Relaxed structures from a DFT study of a vacancy of N at the 180° domain wall on (21-30) in wurtzite AlN

They can include metastable forms and reference structures, such as a clean host or a free molecule. Learned potentials proposed many of the starting structures, and made any amorphous part.

The defect with the wall at one place (Al108N107, charge +1), relaxed in r2SCAN+rVV10:
215
Lattice="10.0516 0 0 0 8.0474 0 -0.0002 2.8696 26.946" pbc="T T T"
N 2.688 0.237 0.371
Al 4.59 0.247 0.374
N 7.715 0.237 0.37
Al 9.617 0.246 0.374
N 0.175 1.938 0.704
Al 2.078 1.928 0.706
N 5.201 1.939 0.704
Al 7.104 1.928 0.705
N 2.684 5.417 1.377
Al 4.594 5.418 1.381
N 7.71 5.417 1.376
Al 9.62 5.418 1.381
N 0.19 7.131 1.675
Al 2.065 7.126 1.665
N 5.215 7.131 1.674
Al 7.091 7.126 1.664
N 2.699 2.538 2.342
Al 4.58 2.535 2.334
N 7.725 2.538 2.341
Al 9.606 2.535 2.334
N 0.187 4.252 2.676
Al 2.069 4.257 2.667
N 5.213 4.252 2.675
Al 7.095 4.257 2.665
N 2.694 7.708 3.334
Al 4.583 7.71 3.333
N 7.72 7.708 3.332
Al 9.61 7.709 3.334
N 0.182 1.385 3.669
Al 2.073 1.383 3.665
N 5.207 1.385 3.668
Al 7.098 1.383 3.663
N 2.695 4.829 4.336
Al 4.584 4.829 4.331
N 7.721 4.829 4.333
Al 9.61 4.829 4.331
N 0.182 6.554 4.663
Al 2.074 6.556 4.655
N 5.207 6.555 4.66
Al 7.1 6.555 4.651
N 2.694 1.958 5.331
Al 4.585 1.957 5.321
N 7.721 1.957 5.329
Al 9.611 1.956 5.323
N 0.181 3.681 5.665
Al 2.072 3.682 5.656
N 5.207 3.681 5.663
Al 7.098 3.681 5.652
N 2.693 7.129 6.325
Al 4.584 7.129 6.314
N 7.72 7.129 6.32
Al 9.611 7.128 6.316
Al 2.071 0.806 6.648
Al 7.097 0.805 6.644
N 0.181 0.804 6.658
N 5.206 0.805 6.656
N 2.692 4.256 7.328
Al 4.583 4.255 7.315
N 7.718 4.255 7.322
Al 9.61 4.254 7.316
Al 2.07 5.982 7.642
Al 7.093 5.981 7.633
N 0.18 5.981 7.66
N 5.204 5.982 7.652
N 2.691 1.377 8.32
Al 4.581 1.38 8.304
N 7.717 1.376 8.315
Al 9.608 1.379 8.306
Al 2.069 3.1 8.637
Al 7.089 3.098 8.627
N 0.179 3.102 8.655
N 5.2 3.103 8.652
N 2.692 6.558 9.319
Al 4.577 6.554 9.305
N 7.722 6.559 9.304
Al 9.6 6.557 9.307
Al 2.064 8.278 9.641
N 5.205 8.274 9.643
Al 7.086 8.274 9.632
N 0.183 8.275 9.652
N 2.696 3.681 10.316
Al 4.576 3.685 10.307
N 7.721 3.676 10.299
Al 9.59 3.68 10.298
N 0.154 5.388 10.624
Al 2.073 5.389 10.595
N 5.197 5.395 10.608
Al 7.103 5.387 10.573
N 2.677 8.878 11.287
Al 4.584 8.885 11.267
N 7.712 8.866 11.276
Al 9.608 8.882 11.272
N 0.156 2.54 11.626
Al 2.067 2.523 11.604
N 5.204 2.527 11.614
Al 7.102 2.511 11.583
Al 5.299 5.996 12.345
N 7.226 5.978 12.341
Al 0.263 5.997 12.352
N 2.149 5.981 12.37
Al 2.783 7.679 12.688
N 4.687 7.682 12.682
Al 7.801 7.683 12.685
N 9.704 7.674 12.703
N 7.237 3.114 13.343
Al 0.255 3.141 13.364
N 2.154 3.139 13.365
Al 5.3 3.116 13.357
Al 2.814 4.83 13.646
Al 7.767 4.825 13.638
N 4.69 4.832 13.651
Al 0.295 8.3 14.313
N 2.168 8.295 14.32
Al 5.307 8.286 14.313
N 7.19 8.288 14.318
N 4.68 1.959 14.647
Al 2.796 1.968 14.652
Al 7.819 1.955 14.656
N 9.702 1.977 14.652
N 2.179 5.412 15.304
Al 5.311 5.413 15.318
N 7.226 5.407 15.299
Al 0.317 5.432 15.361
N 4.692 7.133 15.642
Al 7.819 7.141 15.649
N 9.713 7.134 15.625
Al 2.804 7.144 15.651
Al 0.294 2.529 16.322
N 2.177 2.534 16.31
Al 5.308 2.53 16.318
N 7.198 2.531 16.306
Al 2.804 4.254 16.648
N 4.694 4.26 16.631
Al 7.818 4.25 16.646
N 9.713 4.259 16.613
Al 0.286 7.708 17.314
N 2.173 7.705 17.299
Al 5.31 7.706 17.313
N 7.202 7.703 17.298
Al 2.797 9.43 17.646
N 4.686 9.429 17.633
Al 7.817 9.429 17.645
N 9.71 9.429 17.628
Al 0.286 4.833 18.308
N 2.172 4.831 18.291
Al 5.309 4.832 18.307
N 7.201 4.831 18.29
Al 2.796 6.556 18.639
N 4.686 6.555 18.627
Al 7.82 6.555 18.639
N 9.711 6.554 18.621
Al 0.281 10.001 19.304
N 2.17 10.003 19.293
Al 5.306 10.003 19.305
N 7.197 10.003 19.293
Al 2.793 3.68 19.632
N 4.684 3.681 19.62
Al 7.817 3.68 19.632
N 9.708 3.68 19.613
Al 0.279 7.129 20.297
N 2.169 7.129 20.286
Al 5.305 7.129 20.299
N 7.196 7.129 20.286
Al 2.792 8.853 20.631
N 4.682 8.853 20.621
Al 7.816 8.853 20.631
N 9.707 8.852 20.618
Al 0.277 4.253 21.289
N 2.167 4.255 21.28
Al 5.303 4.254 21.291
N 7.194 4.255 21.28
Al 2.79 5.978 21.623
N 4.681 5.978 21.614
Al 7.816 5.978 21.623
N 9.706 5.977 21.612
Al 0.275 9.426 22.29
N 2.167 9.427 22.283
Al 5.301 9.427 22.292
N 7.193 9.427 22.283
Al 2.791 3.105 22.614
N 4.68 3.106 22.609
Al 7.816 3.105 22.614
N 9.706 3.105 22.607
N 2.167 6.55 23.275
N 7.193 6.55 23.275
Al 0.276 6.551 23.28
Al 5.302 6.552 23.281
Al 2.791 8.273 23.612
N 4.681 8.274 23.611
Al 7.817 8.273 23.612
N 9.706 8.274 23.61
Al 0.279 3.677 24.278
N 2.161 3.683 24.268
Al 5.305 3.677 24.279
N 7.187 3.683 24.268
Al 2.794 5.399 24.611
N 4.675 5.397 24.602
Al 7.82 5.399 24.611
N 9.701 5.396 24.601
Al 0.283 8.856 25.28
N 2.158 8.851 25.27
Al 5.309 8.856 25.281
N 7.184 8.851 25.269
Al 2.78 10.564 25.564
N 4.689 10.565 25.567
Al 7.806 10.564 25.563
N 9.715 10.565 25.566
Al 0.27 6.006 26.239
N 2.173 5.996 26.24
Al 5.296 6.006 26.239
N 7.199 5.996 26.239
Al 2.783 7.688 26.571
N 4.685 7.697 26.573
Al 7.809 7.688 26.57
N 9.711 7.697 26.572

The defect with the wall at one place (Al108N107, charge +1), relaxed in r2SCAN+rVV10:
215
Lattice="10.0516 0 0 0 8.0474 0 -0.0002 2.8696 26.946" pbc="T T T"
N 2.689 0.237 0.372
Al 4.592 0.246 0.374
N 7.716 0.237 0.372
Al 9.618 0.246 0.374
N 0.176 1.938 0.704
Al 2.079 1.929 0.706
N 5.202 1.938 0.704
Al 7.105 1.928 0.706
N 2.687 5.417 1.377
Al 4.596 5.417 1.38
N 7.713 5.417 1.377
Al 9.622 5.417 1.381
N 0.192 7.13 1.675
Al 2.068 7.126 1.666
N 5.218 7.13 1.675
Al 7.094 7.125 1.666
N 2.702 2.537 2.343
Al 4.584 2.534 2.334
N 7.728 2.537 2.343
Al 9.61 2.534 2.335
N 0.191 4.251 2.676
Al 2.073 4.257 2.667
N 5.217 4.251 2.675
Al 7.099 4.257 2.666
N 2.698 7.707 3.335
Al 4.588 7.708 3.334
N 7.724 7.707 3.335
Al 9.614 7.708 3.336
N 0.186 1.384 3.67
Al 2.077 1.382 3.666
N 5.212 1.384 3.669
Al 7.103 1.382 3.666
N 2.7 4.829 4.335
Al 4.59 4.829 4.33
N 7.726 4.829 4.335
Al 9.616 4.828 4.331
N 0.187 6.553 4.666
Al 2.08 6.555 4.657
N 5.213 6.554 4.663
Al 7.106 6.554 4.657
N 2.701 1.956 5.332
Al 4.592 1.955 5.323
N 7.727 1.956 5.332
Al 9.618 1.954 5.325
N 0.189 3.679 5.664
Al 2.079 3.681 5.654
N 5.214 3.679 5.661
Al 7.105 3.68 5.653
N 2.701 7.128 6.327
Al 4.592 7.128 6.316
N 7.728 7.127 6.328
Al 9.619 7.127 6.321
Al 7.105 0.804 6.649
N 0.188 0.804 6.663
Al 2.079 0.805 6.65
N 5.214 0.805 6.658
N 2.701 4.255 7.324
Al 4.592 4.254 7.311
N 7.728 4.254 7.322
Al 9.618 4.253 7.314
Al 2.08 5.979 7.645
Al 7.106 5.977 7.644
N 0.189 5.977 7.665
N 5.215 5.978 7.654
N 2.7 1.38 8.322
Al 4.591 1.379 8.309
N 7.726 1.377 8.322
Al 9.619 1.377 8.313
Al 2.079 3.105 8.637
N 5.212 3.105 8.648
Al 7.099 3.102 8.629
N 0.189 3.104 8.652
N 7.73 6.547 9.322
N 2.699 6.551 9.319
Al 4.592 6.553 9.3
Al 9.62 6.555 9.312
Al 2.078 8.277 9.637
N 5.209 8.275 9.648
Al 7.098 8.27 9.63
N 0.187 8.278 9.661
N 2.704 3.683 10.311
Al 4.587 3.677 10.3
N 7.729 3.679 10.302
Al 9.607 3.672 10.296
Al 2.08 5.4 10.636
N 5.226 5.398 10.641
Al 7.102 5.39 10.625
N 0.193 5.386 10.663
N 7.735 8.841 11.304
N 2.699 8.862 11.313
Al 4.579 8.857 11.302
Al 9.605 8.854 11.312
N 0.155 2.532 11.624
Al 2.073 2.527 11.597
N 5.204 2.516 11.6
Al 7.108 2.505 11.573
N 2.696 6.002 12.276
Al 4.594 6.017 12.255
N 7.752 5.98 12.296
Al 9.629 5.994 12.279
N 0.175 7.68 12.619
Al 2.086 7.694 12.602
N 5.215 7.698 12.601
Al 7.112 7.696 12.602
Al 5.291 3.105 13.342
N 7.218 3.099 13.335
N 2.15 3.143 13.356
Al 0.249 3.172 13.354
Al 2.814 4.811 13.679
N 4.726 4.816 13.672
Al 7.641 4.81 13.674
N 2.175 8.306 14.348
N 7.207 8.294 14.349
Al 0.274 8.317 14.353
Al 5.293 8.294 14.355
Al 2.79 1.965 14.645
N 4.668 1.961 14.643
N 9.696 1.991 14.641
Al 7.821 1.951 14.653
Al 0.291 5.419 15.309
N 2.158 5.417 15.296
Al 5.295 5.416 15.328
N 7.195 5.417 15.321
Al 2.791 7.147 15.643
N 4.672 7.13 15.644
Al 7.816 7.143 15.649
N 9.698 7.123 15.618
Al 0.285 2.538 16.317
N 2.168 2.539 16.305
Al 5.298 2.537 16.316
N 7.189 2.537 16.301
Al 2.787 4.258 16.648
N 4.676 4.262 16.636
N 9.703 4.266 16.604
Al 7.81 4.251 16.652
Al 0.277 7.703 17.31
N 2.163 7.704 17.297
Al 5.3 7.707 17.317
N 7.191 7.704 17.3
Al 2.786 9.431 17.64
N 4.677 9.431 17.629
Al 7.807 9.431 17.64
N 9.702 9.428 17.618
Al 0.275 4.836 18.299
N 2.161 4.834 18.29
Al 5.298 4.833 18.309
N 7.191 4.832 18.293
Al 2.786 6.558 18.638
N 4.676 6.556 18.628
Al 7.81 6.557 18.64
N 9.701 6.556 18.619
Al 0.272 10.001 19.297
N 2.162 10.003 19.289
Al 5.297 10.004 19.302
N 7.189 10.004 19.29
Al 2.784 3.681 19.629
N 4.675 3.681 19.621
Al 7.81 3.68 19.632
N 9.701 3.681 19.607
Al 0.272 7.13 20.295
N 2.162 7.13 20.286
Al 5.297 7.13 20.299
N 7.188 7.13 20.288
Al 2.784 8.854 20.628
N 4.675 8.854 20.619
Al 7.809 8.854 20.629
N 9.701 8.854 20.615
Al 0.271 4.253 21.284
N 2.161 4.255 21.278
Al 5.297 4.254 21.291
N 7.188 4.255 21.28
Al 2.784 5.979 21.622
N 4.675 5.978 21.614
Al 7.81 5.979 21.623
N 9.701 5.977 21.61
Al 0.27 9.427 22.287
N 2.163 9.428 22.281
Al 5.296 9.427 22.29
N 7.189 9.428 22.282
Al 2.786 3.106 22.613
N 4.675 3.106 22.609
Al 7.812 3.106 22.614
N 9.701 3.106 22.604
Al 0.273 6.551 23.278
N 2.163 6.55 23.275
Al 5.298 6.552 23.281
N 7.189 6.55 23.276
Al 2.787 8.273 23.61
N 4.677 8.275 23.61
Al 7.813 8.273 23.611
N 9.703 8.274 23.608
Al 0.276 3.677 24.276
N 2.159 3.683 24.268
Al 5.302 3.677 24.279
N 7.185 3.683 24.268
Al 2.792 5.4 24.61
N 4.673 5.397 24.602
Al 7.818 5.4 24.611
N 9.699 5.397 24.6
Al 0.281 8.856 25.278
N 2.157 8.851 25.269
Al 5.307 8.856 25.279
N 7.183 8.851 25.27
Al 2.778 10.564 25.564
N 4.688 10.565 25.567
Al 7.804 10.564 25.564
N 9.714 10.565 25.566
Al 0.27 6.005 26.238
N 2.173 5.996 26.24
Al 5.296 6.005 26.239
N 7.199 5.996 26.24
Al 2.783 7.688 26.57
N 4.685 7.697 26.572
Al 7.809 7.688 26.57
N 9.711 7.697 26.572

The defect with the wall at one place (Al108N107, charge +1), relaxed in r2SCAN+rVV10:
215
Lattice="10.0516 0 0 0 8.0474 0 -0.0002 2.8696 26.946" pbc="T T T"
N 2.692 0.238 0.373
Al 4.594 0.246 0.375
N 7.718 0.238 0.373
Al 9.62 0.246 0.376
N 0.179 1.938 0.706
Al 2.082 1.929 0.707
N 5.205 1.938 0.705
Al 7.108 1.929 0.707
N 2.689 5.418 1.378
Al 4.599 5.418 1.382
N 7.715 5.418 1.379
Al 9.625 5.418 1.382
N 0.195 7.131 1.677
Al 2.071 7.127 1.667
N 5.221 7.131 1.676
Al 7.097 7.127 1.668
N 2.705 2.538 2.343
Al 4.587 2.536 2.335
N 7.731 2.538 2.344
Al 9.612 2.535 2.336
N 0.194 4.252 2.678
Al 2.076 4.258 2.668
N 5.22 4.252 2.676
Al 7.102 4.258 2.668
N 2.701 7.708 3.336
Al 4.592 7.71 3.335
N 7.727 7.708 3.337
Al 9.617 7.709 3.338
N 0.19 1.385 3.672
Al 2.081 1.384 3.666
N 5.216 1.386 3.669
Al 7.107 1.384 3.667
N 2.704 4.83 4.336
Al 4.593 4.83 4.332
N 7.73 4.83 4.337
Al 9.619 4.83 4.334
N 0.191 6.555 4.669
Al 2.084 6.556 4.657
N 5.217 6.555 4.664
Al 7.11 6.556 4.658
N 2.705 1.958 5.331
Al 4.596 1.958 5.323
N 7.731 1.959 5.332
Al 9.621 1.957 5.326
N 0.193 3.682 5.668
Al 2.083 3.683 5.656
N 5.218 3.682 5.664
Al 7.109 3.683 5.657
N 2.705 7.13 6.327
Al 4.597 7.13 6.317
N 7.732 7.13 6.33
Al 9.622 7.129 6.323
Al 2.084 0.807 6.648
Al 7.109 0.807 6.649
N 0.193 0.806 6.663
N 5.219 0.807 6.657
N 2.706 4.257 7.325
Al 4.597 4.257 7.314
N 7.732 4.258 7.326
Al 9.622 4.256 7.318
Al 2.084 5.981 7.645
Al 7.11 5.982 7.648
N 0.192 5.981 7.67
N 5.219 5.982 7.656
N 2.706 1.381 8.318
Al 4.597 1.381 8.306
N 7.732 1.382 8.32
Al 9.622 1.381 8.312
Al 2.086 3.105 8.638
Al 7.108 3.105 8.638
N 0.194 3.106 8.657
N 5.218 3.106 8.65
N 2.702 6.555 9.32
Al 4.598 6.558 9.304
N 7.733 6.557 9.325
Al 9.622 6.56 9.319
Al 2.082 8.282 9.632
N 5.218 8.282 9.646
Al 7.107 8.284 9.635
N 0.192 8.286 9.661
N 2.707 3.678 10.311
Al 4.599 3.679 10.297
N 7.73 3.68 10.309
Al 9.614 3.675 10.298
Al 2.082 5.396 10.621
N 5.217 5.404 10.644
Al 7.105 5.4 10.628
N 0.191 5.393 10.674
N 2.708 8.861 11.303
Al 4.594 8.855 11.297
N 7.738 8.864 11.308
Al 9.614 8.857 11.312
Al 2.077 2.528 11.622
N 5.226 2.527 11.638
Al 7.109 2.535 11.634
N 0.197 2.544 11.655
N 2.702 5.986 12.293
Al 4.596 5.995 12.29
N 7.739 5.977 12.314
Al 9.6 5.988 12.304
N 0.18 7.676 12.611
Al 2.091 7.703 12.589
N 5.205 7.695 12.599
Al 7.113 7.703 12.592
N 2.674 3.113 13.273
Al 4.603 3.12 13.264
N 7.744 3.158 13.269
Al 9.644 3.182 13.277
Al 2.242 4.823 13.604
N 5.17 4.828 13.606
Al 7.079 4.824 13.599
Al 0.281 8.31 14.348
N 2.176 8.284 14.342
N 7.207 8.3 14.341
Al 5.302 8.295 14.351
Al 2.791 1.919 14.694
N 4.687 1.938 14.675
Al 7.822 1.943 14.68
N 9.733 1.966 14.668
Al 0.258 5.415 15.339
N 2.139 5.409 15.316
N 7.202 5.422 15.34
Al 5.297 5.422 15.366
Al 2.793 7.134 15.641
N 4.665 7.128 15.641
Al 7.814 7.134 15.638
N 9.697 7.123 15.617
Al 0.287 2.533 16.319
N 2.164 2.534 16.313
Al 5.306 2.536 16.314
N 7.188 2.542 16.305
Al 2.786 4.248 16.649
N 4.663 4.255 16.637
Al 7.808 4.26 16.642
N 9.697 4.254 16.615
Al 0.275 7.703 17.309
N 2.163 7.7 17.293
Al 5.302 7.709 17.315
N 7.192 7.708 17.294
Al 2.79 9.424 17.649
N 4.678 9.431 17.633
Al 7.809 9.431 17.643
N 9.702 9.427 17.625
Al 0.272 4.832 18.305
N 2.16 4.83 18.289
Al 5.298 4.83 18.312
N 7.189 4.829 18.294
Al 2.785 6.554 18.637
N 4.676 6.555 18.625
Al 7.806 6.556 18.634
N 9.7 6.553 18.618
Al 0.271 9.999 19.301
N 2.162 10.001 19.292
Al 5.298 10.003 19.305
N 7.189 10.003 19.292
Al 2.784 3.679 19.631
N 4.673 3.679 19.622
Al 7.809 3.68 19.632
N 9.701 3.678 19.612
Al 0.271 7.128 20.294
N 2.162 7.128 20.285
Al 5.298 7.129 20.298
N 7.188 7.129 20.286
Al 2.785 8.852 20.631
N 4.675 8.852 20.621
Al 7.81 8.853 20.63
N 9.701 8.851 20.618
Al 0.271 4.252 21.287
N 2.161 4.254 21.28
Al 5.297 4.253 21.292
N 7.188 4.254 21.282
Al 2.785 5.978 21.622
N 4.675 5.977 21.614
Al 7.81 5.978 21.622
N 9.701 5.976 21.611
Al 0.271 9.425 22.289
N 2.163 9.427 22.283
Al 5.297 9.426 22.291
N 7.189 9.427 22.283
Al 2.787 3.105 22.614
N 4.676 3.105 22.61
Al 7.812 3.105 22.615
N 9.702 3.105 22.607
N 2.164 6.549 23.275
N 7.191 6.55 23.276
Al 0.273 6.551 23.279
Al 5.299 6.552 23.281
Al 2.789 8.273 23.612
N 4.678 8.274 23.611
Al 7.814 8.273 23.612
N 9.704 8.273 23.61
Al 0.278 3.676 24.278
N 2.16 3.683 24.269
Al 5.304 3.677 24.279
N 7.186 3.682 24.27
Al 2.793 5.399 24.611
N 4.674 5.397 24.603
Al 7.819 5.399 24.611
N 9.7 5.396 24.602
Al 0.283 8.855 25.28
N 2.159 8.851 25.271
Al 5.309 8.856 25.281
N 7.185 8.851 25.271
Al 2.78 10.564 25.565
N 4.69 10.564 25.568
Al 7.806 10.564 25.566
N 9.716 10.564 25.568
Al 0.272 6.005 26.239
N 2.175 5.997 26.241
Al 5.298 6.006 26.24
N 7.201 5.997 26.241
Al 2.785 7.688 26.572
N 4.687 7.697 26.574
Al 7.811 7.689 26.572
N 9.713 7.697 26.574

The defect with the wall at one place (Al108N107, charge +1), relaxed in r2SCAN+rVV10:
215
Lattice="10.0516 0 0 0 8.0474 0 -0.0002 2.8696 26.946" pbc="T T T"
N 2.692 0.238 0.372
Al 4.594 0.247 0.375
N 7.718 0.238 0.373
Al 9.62 0.246 0.375
N 0.179 1.938 0.706
Al 2.082 1.93 0.707
N 5.205 1.938 0.705
Al 7.108 1.929 0.707
N 2.689 5.418 1.378
Al 4.599 5.418 1.382
N 7.716 5.418 1.379
Al 9.625 5.418 1.383
N 0.195 7.132 1.677
Al 2.071 7.127 1.667
N 5.221 7.131 1.675
Al 7.097 7.127 1.667
N 2.705 2.539 2.343
Al 4.587 2.536 2.335
N 7.731 2.539 2.344
Al 9.612 2.535 2.337
N 0.194 4.253 2.679
Al 2.076 4.259 2.668
N 5.22 4.253 2.676
Al 7.102 4.259 2.668
N 2.701 7.709 3.335
Al 4.591 7.71 3.334
N 7.727 7.709 3.336
Al 9.617 7.71 3.337
N 0.189 1.386 3.672
Al 2.08 1.384 3.666
N 5.215 1.386 3.669
Al 7.107 1.384 3.667
N 2.704 4.831 4.337
Al 4.593 4.831 4.331
N 7.73 4.831 4.337
Al 9.619 4.83 4.334
N 0.191 6.556 4.669
Al 2.083 6.557 4.656
N 5.217 6.556 4.662
Al 7.11 6.557 4.657
N 2.704 1.959 5.332
Al 4.596 1.958 5.323
N 7.731 1.959 5.333
Al 9.621 1.958 5.327
N 0.192 3.682 5.669
Al 2.083 3.683 5.656
N 5.218 3.682 5.664
Al 7.109 3.683 5.657
N 2.705 7.131 6.326
Al 4.596 7.131 6.315
N 7.732 7.131 6.328
Al 9.622 7.13 6.323
Al 2.083 0.808 6.649
N 0.193 0.808 6.665
N 5.218 0.808 6.658
Al 7.109 0.808 6.65
N 2.705 4.258 7.325
Al 4.596 4.257 7.313
N 7.732 4.258 7.327
Al 9.621 4.257 7.319
Al 2.083 5.982 7.643
Al 7.11 5.982 7.645
N 0.192 5.982 7.67
N 5.219 5.982 7.652
N 2.705 1.383 8.319
Al 4.596 1.383 8.306
N 7.731 1.383 8.322
Al 9.621 1.383 8.313
Al 2.085 3.107 8.639
Al 7.107 3.106 8.639
N 0.194 3.108 8.66
N 5.217 3.107 8.651
N 2.702 6.556 9.316
Al 4.596 6.558 9.297
N 7.734 6.558 9.32
Al 9.621 6.56 9.318
Al 2.083 8.282 9.634
N 5.217 8.28 9.646
Al 7.108 8.282 9.638
N 0.192 8.285 9.661
N 2.705 3.684 10.314
Al 4.599 3.682 10.299
N 7.73 3.683 10.313
Al 9.616 3.679 10.303
Al 2.08 5.404 10.621
N 5.221 5.409 10.635
Al 7.109 5.406 10.625
N 0.19 5.4 10.677
N 2.698 8.856 11.306
Al 4.593 8.857 11.291
N 7.732 8.855 11.31
Al 9.617 8.857 11.308
Al 2.078 2.53 11.619
N 5.219 2.531 11.635
Al 7.108 2.53 11.624
N 0.187 2.551 11.664
N 2.707 5.999 12.283
Al 4.607 5.997 12.275
N 7.733 5.98 12.312
Al 9.607 5.973 12.319
N 0.193 7.682 12.647
Al 2.073 7.714 12.63
N 5.221 7.705 12.629
Al 7.101 7.713 12.635
N 2.71 3.092 13.291
Al 4.602 3.088 13.293
N 7.734 3.129 13.3
Al 9.603 3.147 13.309
Al 2.326 4.828 13.603
N 5.149 4.825 13.6
Al 7.075 4.825 13.589
N 2.685 8.3 14.262
Al 4.593 8.306 14.265
N 7.721 8.311 14.263
Al 9.614 8.331 14.262
Al 2.083 1.941 14.601
N 5.206 1.95 14.597
Al 7.107 1.95 14.602
N 0.181 1.987 14.586
Al 0.261 5.41 15.304
N 2.142 5.4 15.307
N 7.192 5.415 15.331
Al 5.296 5.424 15.36
N 9.72 7.101 15.642
Al 2.774 7.111 15.678
N 4.672 7.107 15.672
Al 7.807 7.106 15.672
N 2.176 2.538 16.342
N 7.202 2.547 16.343
Al 0.27 2.543 16.359
Al 5.292 2.543 16.358
Al 2.79 4.241 16.647
N 4.66 4.258 16.635
Al 7.814 4.254 16.636
N 9.696 4.262 16.603
Al 0.276 7.7 17.303
N 2.155 7.704 17.301
Al 5.304 7.707 17.311
N 7.187 7.71 17.298
Al 2.791 9.424 17.644
N 4.671 9.423 17.637
Al 7.812 9.43 17.641
N 9.696 9.418 17.627
Al 0.272 4.839 18.298
N 2.16 4.834 18.285
Al 5.3 4.835 18.311
N 7.191 4.833 18.289
Al 2.787 6.554 18.642
N 4.677 6.557 18.629
Al 7.808 6.556 18.639
N 9.699 6.556 18.621
Al 0.273 9.997 19.303
N 2.162 9.999 19.293
Al 5.299 10 19.309
N 7.189 10 19.294
Al 2.782 3.679 19.628
N 4.674 3.679 19.619
Al 7.808 3.679 19.627
N 9.702 3.679 19.605
Al 0.271 7.128 20.295
N 2.161 7.128 20.287
Al 5.298 7.129 20.3
N 7.188 7.129 20.288
Al 2.784 8.852 20.632
N 4.675 8.852 20.624
Al 7.81 8.853 20.632
N 9.701 8.851 20.619
Al 0.271 4.252 21.283
N 2.162 4.254 21.277
Al 5.298 4.253 21.29
N 7.189 4.254 21.279
Al 2.785 5.977 21.623
N 4.675 5.976 21.616
Al 7.811 5.977 21.622
N 9.701 5.976 21.611
Al 0.271 9.425 22.29
N 2.163 9.427 22.284
Al 5.297 9.426 22.293
N 7.189 9.427 22.285
Al 2.787 3.106 22.613
N 4.676 3.105 22.609
Al 7.813 3.105 22.613
N 9.702 3.105 22.605
N 2.164 6.549 23.276
N 7.191 6.549 23.276
Al 0.274 6.55 23.279
Al 5.3 6.551 23.281
Al 2.789 8.272 23.613
N 4.679 8.273 23.612
Al 7.815 8.272 23.613
N 9.704 8.273 23.61
Al 0.278 3.677 24.276
N 2.16 3.683 24.268
Al 5.304 3.677 24.279
N 7.186 3.683 24.269
Al 2.793 5.399 24.611
N 4.675 5.396 24.604
Al 7.819 5.399 24.611
N 9.7 5.396 24.602
Al 0.283 8.855 25.28
N 2.159 8.851 25.271
Al 5.309 8.856 25.281
N 7.185 8.851 25.272
Al 2.78 10.564 25.564
N 4.69 10.564 25.568
Al 7.806 10.564 25.565
N 9.716 10.565 25.567
Al 0.272 6.005 26.239
N 2.175 5.996 26.241
Al 5.298 6.006 26.24
N 7.201 5.997 26.241
Al 2.785 7.688 26.572
N 4.687 7.697 26.574
Al 7.811 7.689 26.572
N 9.713 7.697 26.574
